Relaxed surfaces of RhCuGa2 (Fm-3m)

Miller indices refer to the conventional cell with roughly a = 6.0 Å. A slab's termination, or an adsorbate's site, needn't be the most stable one. Unless it was free, the lattice is the bulk crystal's, which may come from another functional.

A (110) slab (4 Cu, 8 Ga and 4 Rh atoms), relaxed in RPBE with the first 8 atoms held:
16
Lattice="4.3302 0 0 0 6.1238 0 0 0 20.8353" pbc="T T F"
Cu 2.165 0 9.335
Ga 0 1.531 9.335
Rh 2.165 3.062 9.335
Ga 0 4.593 9.335
Rh 0 0 11.5
Ga 2.165 1.531 11.5
Cu 0 3.062 11.5
Ga 2.165 4.593 11.5
Ga 2.165 1.501 7.003
Ga 2.165 4.623 7.003
Cu 0 3.062 7.206
Rh 0 0 7.319
Rh 2.165 3.062 13.516
Cu 2.165 0 13.63
Ga 0 1.561 13.832
Ga 0 4.563 13.832

A (110) slab (4 Cu, 8 Ga and 4 Rh atoms), relaxed in RPBE with the first 8 atoms held:
16
Lattice="4.3302 0 0 0 6.1238 0 0 0 20.8353" pbc="T T F"
Ga 2.165 1.501 5.753
Ga 2.165 4.623 5.753
Cu 0 3.062 5.956
Rh 0 0 6.069
Cu 2.165 0 8.085
Ga 0 1.531 8.085
Rh 2.165 3.062 8.085
Ga 0 4.593 8.085
Rh 0 0 10.093
Ga 2.165 1.515 10.27
Cu 0 3.062 10.251
Ga 2.165 4.609 10.27
Rh 2.165 3.062 12.265
Cu 2.165 0 12.429
Ga 0 1.536 12.583
Ga 0 4.588 12.583

A (110) slab with N added as an adsorbate (8 Cu, 16 Ga, 1 N and 8 Rh atoms), relaxed in RPBE with the first 16 atoms held:
33
Lattice="4.3302 6.1238 0 -4.3302 6.1238 0 0 0 20.8353" pbc="T T F"
Ga -2.165 4.623 5.753
Ga 2.165 4.623 5.753
Ga -2.165 7.625 5.753
Ga 2.165 7.625 5.753
Cu 0 3.062 5.956
Cu 0 9.186 5.956
Rh 0 0 6.069
Rh 0 6.124 6.069
Ga 0 1.531 8.085
Rh -2.165 3.062 8.085
Rh 2.165 3.062 8.085
Ga 0 4.593 8.085
Cu -2.165 6.124 8.085
Cu 2.165 6.124 8.085
Ga 0 7.655 8.085
Ga 0 10.717 8.085
Rh 0 0 10.145
Rh 0 6.124 10.079
Ga -2.145 4.596 10.24
Ga 2.145 4.596 10.24
Ga -2.145 7.651 10.24
Ga 2.145 7.651 10.24
Cu 0 3.033 10.257
Cu 0 9.214 10.257
Rh -2.165 3.062 12.232
Rh 2.165 3.062 12.232
N 0 0 12.439
Cu -2.159 6.124 12.406
Cu 2.159 6.124 12.406
Ga 0 4.671 12.673
Ga 0 7.576 12.673
Ga 0 1.884 12.804
Ga 0 10.364 12.804

A (110) slab with N added as an adsorbate (8 Cu, 16 Ga, 1 N and 8 Rh atoms), relaxed in RPBE with the first 16 atoms held:
33
Lattice="4.3302 6.1238 0 -4.3302 6.1238 0 0 0 20.8353" pbc="T T F"
Ga -2.165 4.623 5.753
Ga 2.165 4.623 5.753
Ga -2.165 7.625 5.753
Ga 2.165 7.625 5.753
Cu 0 3.062 5.956
Cu 0 9.186 5.956
Rh 0 0 6.069
Rh 0 6.124 6.069
Ga 0 1.531 8.085
Rh -2.165 3.062 8.085
Rh 2.165 3.062 8.085
Ga 0 4.593 8.085
Cu -2.165 6.124 8.085
Cu 2.165 6.124 8.085
Ga 0 7.655 8.085
Ga 0 10.717 8.085
Rh -4.224 6.124 10.131
Rh -0.137 6.124 10.139
Ga 2.143 4.686 10.18
Ga 2.143 7.562 10.18
Cu 0.001 3.004 10.252
Ga -2.154 4.528 10.281
Ga -2.154 7.72 10.281
Cu 0.001 9.244 10.252
Rh 2.099 3.271 12.187
Rh 2.099 8.977 12.187
Cu -1.972 6.124 12.378
Cu 1.8 6.124 12.351
Ga -0.13 1.603 12.712
Ga -0.111 4.445 12.695
Ga -0.111 7.802 12.695
Ga -0.13 10.645 12.712
N -3.668 6.124 13.315

A (110) slab (8 Cu, 16 Ga and 8 Rh atoms), relaxed in RPBE with the first 16 atoms held:
32
Lattice="4.3302 6.1238 0 -4.3302 6.1238 0 0 0 20.8353" pbc="T T F"
Ga -2.165 4.623 5.753
Ga 2.165 4.623 5.753
Ga -2.165 7.625 5.753
Ga 2.165 7.625 5.753
Cu 0 3.062 5.956
Cu 0 9.186 5.956
Rh 0 0 6.069
Rh 0 6.124 6.069
Ga 0 1.531 8.085
Rh -2.165 3.062 8.085
Rh 2.165 3.062 8.085
Ga 0 4.593 8.085
Cu -2.165 6.124 8.085
Cu 2.165 6.124 8.085
Ga 0 7.655 8.085
Ga 0 10.717 8.085
Rh 0 0 10.101
Rh 0 6.124 10.086
Cu 0 3.065 10.243
Cu 0 9.183 10.243
Ga -2.167 4.612 10.271
Ga 2.167 4.612 10.271
Ga -2.167 7.636 10.271
Ga 2.167 7.636 10.271
Rh -2.165 3.062 12.26
Rh 2.165 3.062 12.26
Cu -2.165 6.124 12.445
Cu 2.165 6.124 12.445
Ga 0 1.554 12.585
Ga 0 4.582 12.575
Ga 0 7.666 12.575
Ga 0 10.694 12.585
